Relaxed structures from a DFT study of one Mn atom on free-standing pristine monolayer 1T-SnS2

They can include metastable forms and reference structures, such as a clean host or a free molecule. Learned potentials proposed many of the starting structures, and made any amorphous part.

A slab (MnS32Sn16, net moment 3 μB), relaxed in r2SCAN+rVV10:
49
Lattice="14.6204 0 0 -7.3102 12.6617 0 0 0 17" pbc="T T F"
S 1.116 2.756 6.763
S 11.673 2.754 6.762
S 6.393 11.901 6.763
S 4.569 2.638 6.945
S 8.22 2.64 6.946
S 2.74 5.806 6.943
S 6.397 5.805 6.92
S 10.047 5.805 6.945
S 4.567 8.969 6.945
S 8.222 8.968 6.944
S -0.914 5.8 6.968
S -2.724 8.982 6.955
S 0.892 8.979 6.951
S -4.574 12.138 6.97
S -0.919 12.113 6.953
S 2.747 12.14 6.969
Sn 13.704 1.584 7.614
Sn 2.766 1.587 8.416
Sn 6.394 1.581 8.416
Sn 10.022 1.586 8.417
Sn 0.928 4.771 8.415
Sn 4.579 4.756 8.393
Sn 8.211 4.755 8.4
Sn 11.862 4.772 8.411
Sn -4.569 7.916 8.415
Sn -0.916 7.927 8.432
Sn 2.737 7.916 8.413
Sn 6.395 7.902 8.398
Sn -2.733 11.074 8.434
Sn 0.901 11.074 8.426
Sn 4.555 11.054 8.417
Sn 8.234 11.056 8.413
S 4.577 0.53 9.886
S 8.211 0.527 9.883
S 2.731 3.69 9.861
S 6.393 3.719 9.873
S 10.062 3.689 9.862
S 4.587 6.846 9.871
S 8.202 6.848 9.873
S -2.75 6.866 9.883
S 0.918 6.868 9.883
S -4.568 10.016 9.885
S -0.913 10.025 9.905
S 2.733 10.015 9.882
S 6.396 10.036 9.862
S 1.093 0.423 9.988
S 11.695 0.423 9.991
S -0.917 3.905 9.986
Mn 13.704 1.584 10.238

A slab (MnS32Sn16, net moment 3 μB), relaxed in r2SCAN+rVV10:
49
Lattice="14.6204 0 0 -7.3102 12.6617 0 0 0 17" pbc="T T F"
S 4.651 2.687 6.397
S 8.212 2.688 6.396
S 6.432 5.772 6.396
S 0.896 2.668 6.49
S 11.971 2.67 6.487
S -0.879 5.788 6.5
S 2.765 5.832 6.462
S 10.098 5.832 6.46
S -2.739 9.01 6.5
S 0.982 9.01 6.5
S 4.567 9.036 6.489
S 8.296 9.036 6.487
S -4.553 12.107 6.49
S -0.879 12.143 6.462
S 2.797 12.102 6.489
S 6.431 12.157 6.614
Sn 6.433 1.601 7.9
Sn 2.863 1.655 7.857
Sn 10.002 1.654 7.857
Sn 4.6 4.774 7.9
Sn 8.264 4.773 7.899
Sn 6.432 7.839 7.858
Sn -0.879 1.669 7.964
Sn -2.714 4.786 7.958
Sn 0.956 4.786 7.959
Sn -4.525 7.922 7.958
Sn -0.879 7.936 7.97
Sn 2.767 7.922 7.959
Sn -6.307 11.069 7.964
Sn -2.689 11.1 7.959
Sn 0.932 11.101 7.959
Sn 4.549 11.069 7.965
S 4.65 0.552 9.393
S 8.211 0.55 9.394
S -0.879 3.719 9.445
S 6.432 3.716 9.351
S 2.801 3.754 9.393
S 10.062 3.757 9.393
S 4.58 6.839 9.394
S 8.283 6.839 9.393
S -2.739 6.862 9.439
S 0.982 6.862 9.44
S -4.53 10.045 9.444
S 2.772 10.044 9.446
S -0.879 10.084 9.44
S 0.93 0.54 9.543
S 11.934 0.538 9.545
S 6.431 10.07 9.545
Mn 6.434 12.158 10.604

A slab (MnS32Sn16, net moment 1 μB), relaxed in r2SCAN+rVV10:
49
Lattice="14.6204 0 0 -7.3102 12.6617 0 0 0 17" pbc="T T F"
S 1.02 2.663 6.849
S 11.829 2.659 6.815
S -0.906 5.797 6.836
S 2.741 5.785 6.848
S 4.54 8.909 6.821
S 8.215 8.919 6.816
S -2.745 8.982 6.837
S 0.887 8.955 6.806
S 6.239 12.046 6.796
S -0.932 12.146 6.848
S 2.673 12.142 6.821
S -4.497 12.217 6.85
S 4.556 2.633 6.93
S 8.235 2.649 6.874
S 6.41 5.81 6.874
S 10.052 5.806 6.861
Sn -0.894 1.752 8.11
Sn -6.242 11.015 8.113
Sn 4.424 10.998 8.244
Sn 10.052 1.57 8.336
Sn -2.739 4.783 8.326
Sn 0.929 4.775 8.333
Sn 8.229 4.753 8.345
Sn -4.54 7.902 8.327
Sn -0.916 7.914 8.282
Sn 2.707 7.885 8.289
Sn 6.384 7.924 8.336
Sn -2.713 11.083 8.334
Sn 0.87 11.066 8.289
Sn 6.419 1.592 8.351
Sn 4.586 4.766 8.351
Sn 2.776 1.605 8.483
Mn 6.683 12.303 9.55
S 2.652 9.974 9.743
S 4.663 0.507 9.836
S 8.248 0.517 9.787
S -0.921 3.721 9.751
S 6.423 3.711 9.814
S 10.074 3.69 9.787
S 2.768 3.788 9.836
S -2.727 6.868 9.789
S 0.891 6.859 9.778
S 4.57 6.888 9.787
S 8.231 6.883 9.788
S -4.549 10.006 9.753
S -0.926 10.007 9.778
S 11.732 0.341 9.892
S 6.16 9.994 9.892
S 1.216 0.704 10.204

A slab (MnS32Sn16, net moment 1 μB), relaxed in r2SCAN+rVV10:
49
Lattice="14.6204 0 0 -7.3102 12.6617 0 0 0 17" pbc="T T F"
S 0.934 2.618 6.748
S 8.22 2.618 6.724
S 4.592 2.655 6.708
S -0.925 5.817 6.703
S 2.766 5.831 6.748
S 6.374 5.814 6.724
S 10.076 5.821 6.699
S -2.738 8.958 6.703
S 0.926 8.979 6.741
S -0.881 12.147 6.748
S -4.579 12.166 6.748
S 11.864 2.632 6.754
S 4.589 8.907 6.771
S 8.208 8.964 6.755
S 2.696 12.187 6.771
S 6.515 12.205 6.762
Sn 4.486 11.035 8.113
Sn -0.909 1.642 8.2
Sn 2.805 1.623 8.158
Sn 6.399 1.589 8.21
Sn 10.008 1.618 8.232
Sn -2.736 4.769 8.179
Sn 0.92 4.773 8.187
Sn 4.573 4.752 8.21
Sn 8.231 4.756 8.162
Sn -4.551 7.913 8.18
Sn -0.913 7.917 8.174
Sn 6.402 7.863 8.233
Sn -6.345 11.058 8.2
Sn -2.719 11.077 8.187
Sn 2.713 7.908 8.252
Sn 0.892 11.062 8.252
S -0.885 3.744 9.649
S -2.734 6.866 9.648
S -4.514 10.029 9.649
S 8.206 0.535 9.697
S 4.548 0.561 9.666
S 2.757 3.664 9.667
S 6.39 3.693 9.654
S 10.039 3.736 9.65
S 4.563 6.844 9.697
S 8.252 6.831 9.651
S 0.899 6.856 9.673
S 2.605 9.949 9.732
S -0.926 10.017 9.673
S 0.768 0.447 9.78
S 11.874 1.004 9.94
S 6.804 9.786 9.94
Mn 5.9 11.851 10.301

A slab (MnS32Sn16, net moment 3 μB), relaxed in r2SCAN+rVV10:
49
Lattice="14.6204 0 0 -7.3102 12.6617 0 0 0 17" pbc="T T F"
Mn -6.415 11.113 6.763
S 8.206 8.793 7.005
S -4.406 12.274 7.009
S 6.196 12.274 7.007
S 0.896 2.661 7.136
S 4.554 2.682 7.116
S 8.206 2.672 7.094
S 11.856 2.683 7.115
S -0.913 5.849 7.124
S 2.704 5.849 7.125
S 6.371 5.828 7.114
S 10.04 5.829 7.113
S -2.769 9.01 7.135
S 0.895 8.982 7.125
S 4.56 9.009 7.134
S -0.921 12.167 7.116
S 2.711 12.167 7.115
Sn -0.943 1.642 8.582
Sn 2.734 1.642 8.584
Sn 6.388 1.623 8.568
Sn 10.023 1.623 8.568
Sn 0.896 4.796 8.598
Sn 4.553 4.781 8.585
Sn 8.206 4.771 8.566
Sn 11.858 4.781 8.585
Sn -4.572 7.927 8.58
Sn -0.921 7.942 8.598
Sn 2.712 7.943 8.598
Sn 6.363 7.926 8.58
Sn -2.733 11.111 8.583
Sn 0.896 11.117 8.586
Sn 4.525 11.111 8.581
Sn -6.415 11.113 9.387
S 4.546 0.56 10.03
S 8.206 0.585 10.046
S 11.866 0.559 10.029
S 6.399 3.716 10.045
S 10.013 3.716 10.045
S 8.206 6.9 10.027
S -0.931 3.73 10.052
S 2.722 3.729 10.053
S -2.759 6.893 10.051
S 0.896 6.894 10.074
S 4.55 6.893 10.052
S -0.931 10.057 10.053
S 2.723 10.057 10.052
S 0.895 0.799 10.237
S -4.383 9.94 10.236
S 6.174 9.94 10.235
